Relaxed structures: Im-3m Cr(100) on Fm-3m YSe(100)

2 cells of Cr(100) on 1 of YSe(100), with [01-1] along [011]; the film is strained by −2.7% and −2.7% in the plane and +3.0% along its normal. The learned potential PET-MAD placed the film on the substrate, for up to three pairs of terminations. DFT then relaxed up to 6 Å on each side of the interface, with the rest of the substrate held and the rest of the film rigid, and the same atoms of each slab alone.

The interface (16 Cr, 5 Se and 5 Y atoms), relaxed in r2SCAN+rVV10:
26
Lattice="4.0599 0 0 0 4.0599 0 0 0 38.4" pbc="T T F"
Se 2.03 2.028 6.95
Y 0 4.057 7.348
Y 2.03 2.024 9.924
Se 4.059 4.055 10.07
Y 0 0 12.862
Se 2.03 2.03 12.862
Se 0.001 0.002 15.637
Y 2.031 2.032 15.844
Y 0.003 0 18.401
Se 2.031 2.03 18.781
Cr 2.042 0 20.926
Cr 0.007 2.026 20.926
Cr 2.039 2.029 22.423
Cr 0.01 4.058 22.392
Cr 0.009 2.028 23.905
Cr 2.039 4.058 23.904
Cr 2.039 2.028 25.393
Cr 0.009 4.058 25.384
Cr 0.009 2.028 26.867
Cr 2.038 4.058 26.867
Cr 2.038 2.028 28.386
Cr 0.009 4.058 28.386
Cr 0.009 2.028 29.905
Cr 2.038 4.058 29.905
Cr 2.038 2.028 31.425
Cr 0.009 4.058 31.425

The slab of Fm-3m YSe(100) alone (5 Se and 5 Y atoms), relaxed in r2SCAN+rVV10:
10
Lattice="4.0599 0 0 0 4.0599 0 0 0 25.6" pbc="T T F"
Se 2.03 2.028 6.887
Y 0 4.057 7.284
Y 2.03 2.024 9.861
Se 4.059 4.055 10.007
Y 0 0 12.798
Se 2.03 2.03 12.798
Se 0.003 0.002 15.593
Y 2.033 2.032 15.745
Y 0.002 0.004 18.306
Se 2.033 2.034 18.738

The strained slab of Im-3m Cr(100) alone (16 Cr atoms), relaxed in r2SCAN+rVV10:
16
Lattice="4.0599 0 0 0 4.0599 0 0 0 24" pbc="T T F"
Cr 0.007 2.028 6.766
Cr 2.037 4.058 6.766
Cr 2.037 2.028 8.261
Cr 0.007 4.058 8.261
Cr 0.007 2.028 9.771
Cr 2.037 4.058 9.771
Cr 2.037 2.028 11.267
Cr 0.007 4.058 11.267
Cr 0.007 2.028 12.76
Cr 2.037 4.058 12.76
Cr 2.037 2.028 14.279
Cr 0.007 4.058 14.279
Cr 0.007 2.028 15.799
Cr 2.037 4.058 15.799
Cr 2.037 2.028 17.318
Cr 0.007 4.058 17.318
